Relaxed structures: P63mc ZnO(10-10) on Pnnm FeP2(010)

3 cells of ZnO(10-10) on 4 of FeP2(010), with [0001] along [001]; the film is strained by +4.2% and +1.5% in the plane and −2.9% along its normal. The learned potential PET-MAD placed the film on the substrate, for up to three pairs of terminations. DFT then relaxed up to 6 Å on each side of the interface, with the rest of the substrate held and the rest of the film rigid, and the same atoms of each slab alone.

The interface (32 Fe, 48 O, 64 P and 48 Zn atoms), relaxed in r2SCAN+rVV10:
192
Lattice="5.4215 0 0 0 9.8365 0 0 0 56" pbc="T T F"
P 0.001 4.105 6.709
P 2.712 4.105 6.709
P 0.001 9.023 6.709
P 2.712 9.023 6.709
Fe 1.354 2.541 7.544
Fe 4.065 2.541 7.544
Fe 1.354 7.459 7.544
Fe 4.065 7.459 7.544
P 0.001 0.899 8.155
P 2.711 0.899 8.155
P 0.001 5.817 8.155
P 2.711 5.817 8.155
P 1.355 3.309 9.527
P 4.066 3.309 9.527
P 1.355 8.227 9.527
P 4.066 8.227 9.527
Fe 0.001 0.005 10.242
Fe 2.711 0.005 10.242
Fe 0.001 4.923 10.242
Fe 2.711 4.923 10.242
P 1.356 1.607 10.971
P 4.067 1.607 10.971
P 1.356 6.525 10.971
P 4.067 6.525 10.971
P 0 4.078 12.298
P 2.711 4.078 12.298
P 0 8.996 12.298
P 2.711 8.996 12.298
Fe 1.355 2.459 13.032
Fe 4.066 2.459 13.032
Fe 1.355 7.377 13.032
Fe 4.066 7.377 13.032
P 0 0.84 13.767
P 2.711 0.84 13.767
P 0 5.758 13.767
P 2.711 5.758 13.767
P 1.355 3.299 15.108
P 4.066 3.299 15.108
P 1.355 8.217 15.108
P 4.066 8.217 15.108
Fe 0 0 15.843
Fe 2.711 0 15.843
Fe 0 4.918 15.843
Fe 2.711 4.918 15.843
P 1.355 1.619 16.577
P 4.066 1.619 16.577
P 1.355 6.537 16.577
P 4.066 6.537 16.577
P 0 4.078 17.919
P 2.711 4.078 17.919
P 0 8.996 17.919
P 2.711 8.996 17.919
Fe 1.355 2.459 18.653
Fe 4.066 2.459 18.653
Fe 1.355 7.377 18.653
Fe 4.066 7.377 18.653
P 0 0.84 19.388
P 2.711 0.84 19.388
P 0 5.758 19.388
P 2.711 5.758 19.388
P 1.355 3.299 20.729
P 4.066 3.299 20.729
P 1.355 8.217 20.729
P 4.066 8.217 20.729
Fe 0 0 21.464
Fe 2.711 0 21.464
Fe 0 4.918 21.464
Fe 2.711 4.918 21.464
P 1.355 1.619 22.198
P 4.066 1.619 22.198
P 1.355 6.537 22.198
P 4.066 6.537 22.198
P 2.71 4.065 23.528
P 2.72 8.98 23.52
P 5.418 8.983 23.523
P 0 4.081 23.563
Fe 1.359 7.381 24.234
Fe 1.348 2.464 24.291
Fe 4.073 2.456 24.317
Fe 4.067 7.366 24.268
P 0.008 0.829 25.003
P 2.717 0.853 24.974
P 2.71 5.745 24.989
P 0.005 5.775 25.041
P 1.371 8.235 26.232
P 4.07 8.2 26.339
P 1.356 3.364 26.4
P 4.091 3.372 26.441
Fe 2.724 0.041 26.955
Fe 2.703 4.968 27.019
Fe 0.024 9.801 27.04
Fe 5.419 5.043 27.126
P 1.343 1.576 27.71
P 4.144 1.55 27.712
P 1.471 6.643 27.713
P 4.007 6.601 27.874
O 0.035 9.026 29.027
O 4.136 1.784 29.287
O 5.244 4.768 29.535
Zn 1.766 4.848 29.551
Zn 1.627 8.098 29.612
Zn 1.995 1.619 29.873
Zn 4.262 6.348 30.299
Zn 4.387 9.7 30.389
Zn 4.322 3.423 30.475
O 2.313 6.504 30.622
O 2.431 9.685 30.559
O 2.347 3.328 30.668
O 4.947 6.541 32.186
O 4.968 3.232 32.329
O 4.998 9.801 32.261
Zn 1.524 3.272 32.43
Zn 1.521 6.511 32.366
Zn 1.571 9.761 32.351
O 2.251 1.583 33.184
Zn 4.243 1.586 33.176
O 2.265 4.901 33.233
Zn 4.248 4.916 33.168
O 2.261 8.147 33.217
Zn 4.247 8.148 33.154
Zn 1.51 1.605 35.023
O 4.93 1.609 35.037
Zn 1.51 4.884 35.023
O 4.93 4.887 35.037
Zn 1.51 8.162 35.023
O 4.93 8.166 35.037
O 2.217 3.247 35.89
Zn 4.22 3.245 35.903
O 2.217 6.526 35.89
Zn 4.22 6.524 35.903
O 2.217 9.805 35.89
Zn 4.22 9.803 35.903
Zn 1.51 3.244 37.741
Zn 1.51 6.523 37.741
Zn 1.51 9.802 37.741
O 4.93 3.248 37.755
O 4.93 6.527 37.755
O 4.93 9.806 37.755
O 2.217 1.608 38.608
Zn 4.22 1.606 38.621
O 2.217 4.886 38.608
Zn 4.22 4.885 38.621
O 2.217 8.165 38.608
Zn 4.22 8.164 38.621
Zn 1.51 1.605 40.459
O 4.93 1.609 40.473
Zn 1.51 4.884 40.459
O 4.93 4.887 40.473
Zn 1.51 8.162 40.459
O 4.93 8.166 40.473
O 2.217 3.247 41.326
Zn 4.22 3.245 41.339
O 2.217 6.526 41.326
Zn 4.22 6.524 41.339
O 2.217 9.805 41.326
Zn 4.22 9.803 41.339
Zn 1.51 3.244 43.177
O 4.93 3.248 43.191
Zn 1.51 6.523 43.177
O 4.93 6.527 43.191
Zn 1.51 9.802 43.177
O 4.93 9.806 43.191
O 2.217 1.608 44.044
O 2.217 4.886 44.044
O 2.217 8.165 44.044
Zn 4.22 1.606 44.057
Zn 4.22 4.885 44.057
Zn 4.22 8.164 44.057
Zn 1.526 1.608 45.914
O 4.942 1.611 45.905
Zn 1.526 4.887 45.914
O 4.942 4.89 45.905
Zn 1.526 8.165 45.914
O 4.942 8.169 45.905
Zn 4.202 3.25 46.702
Zn 4.202 6.529 46.702
Zn 4.202 9.808 46.702
O 2.223 3.248 46.75
O 2.223 6.527 46.75
O 2.223 9.806 46.75
O 4.928 3.253 48.617
O 4.928 6.531 48.617
O 4.928 9.81 48.617
Zn 1.509 3.248 48.701
Zn 1.509 6.527 48.701
Zn 1.509 9.806 48.701
Zn 4.04 1.613 49.12
Zn 4.04 4.891 49.12
Zn 4.04 8.17 49.12
O 2.211 1.61 49.394
O 2.211 4.889 49.394
O 2.211 8.168 49.394

The strained slab of P63mc ZnO(10-10) alone (48 O and 48 Zn atoms), relaxed in r2SCAN+rVV10:
96
Lattice="5.4215 0 0 0 9.8365 0 0 0 33.6" pbc="T T F"
O 4.951 1.668 6.945
O 4.951 4.948 6.945
O 4.951 8.226 6.945
Zn 1.358 1.67 7.222
Zn 1.358 4.949 7.222
Zn 1.359 8.228 7.222
Zn 4.246 0.029 7.641
Zn 4.247 3.308 7.641
Zn 4.247 6.587 7.641
O 2.244 0.031 7.726
O 2.245 3.31 7.726
O 2.245 6.588 7.726
Zn 1.518 0.029 9.641
O 4.962 0.027 9.592
Zn 1.518 3.307 9.641
O 4.961 3.306 9.591
Zn 1.518 6.586 9.64
O 4.962 6.584 9.591
O 2.258 1.668 10.438
Zn 4.264 1.666 10.429
O 2.258 4.947 10.438
Zn 4.264 4.944 10.429
O 2.258 8.225 10.438
Zn 4.264 8.223 10.429
Zn 1.536 1.663 12.285
O 4.957 1.667 12.299
Zn 1.536 4.942 12.285
O 4.957 4.946 12.299
Zn 1.536 8.221 12.285
O 4.957 8.224 12.299
O 2.244 0.026 13.151
Zn 4.247 0.025 13.165
O 2.244 3.305 13.151
Zn 4.247 3.304 13.165
O 2.244 6.584 13.151
Zn 4.247 6.582 13.165
Zn 1.536 0.024 15.003
O 4.957 0.027 15.017
Zn 1.536 3.302 15.003
O 4.957 3.306 15.017
Zn 1.536 6.581 15.003
O 4.957 6.585 15.017
O 2.244 1.666 15.869
Zn 4.247 1.664 15.883
O 2.244 4.945 15.869
Zn 4.247 4.943 15.883
O 2.244 8.223 15.869
Zn 4.247 8.222 15.883
Zn 1.536 1.663 17.721
O 4.957 1.667 17.735
Zn 1.536 4.942 17.721
O 4.957 4.946 17.735
Zn 1.536 8.221 17.721
O 4.957 8.224 17.735
O 2.244 0.026 18.587
Zn 4.247 0.025 18.601
O 2.244 3.305 18.587
Zn 4.247 3.304 18.601
O 2.244 6.584 18.587
Zn 4.247 6.582 18.601
Zn 1.536 0.024 20.439
Zn 1.536 3.302 20.439
Zn 1.536 6.581 20.439
O 4.957 0.027 20.453
O 4.957 3.306 20.453
O 4.957 6.585 20.453
O 2.244 1.666 21.305
Zn 4.247 1.664 21.319
O 2.244 4.945 21.305
Zn 4.247 4.943 21.319
O 2.244 8.223 21.305
Zn 4.247 8.222 21.319
Zn 1.553 1.666 23.175
O 4.969 1.669 23.167
Zn 1.553 4.945 23.175
O 4.969 4.948 23.167
Zn 1.553 8.223 23.175
O 4.969 8.227 23.167
O 2.25 0.028 24.012
Zn 4.229 0.03 23.964
O 2.25 3.307 24.012
Zn 4.229 3.308 23.964
O 2.25 6.585 24.012
Zn 4.229 6.587 23.964
O 4.955 0.032 25.878
O 4.955 3.311 25.878
O 4.955 6.59 25.878
Zn 1.535 0.028 25.962
Zn 1.535 3.307 25.962
Zn 1.535 6.585 25.962
Zn 4.066 1.671 26.381
Zn 4.066 4.949 26.381
Zn 4.066 8.228 26.381
O 2.237 1.668 26.655
O 2.237 4.947 26.655
O 2.237 8.226 26.655
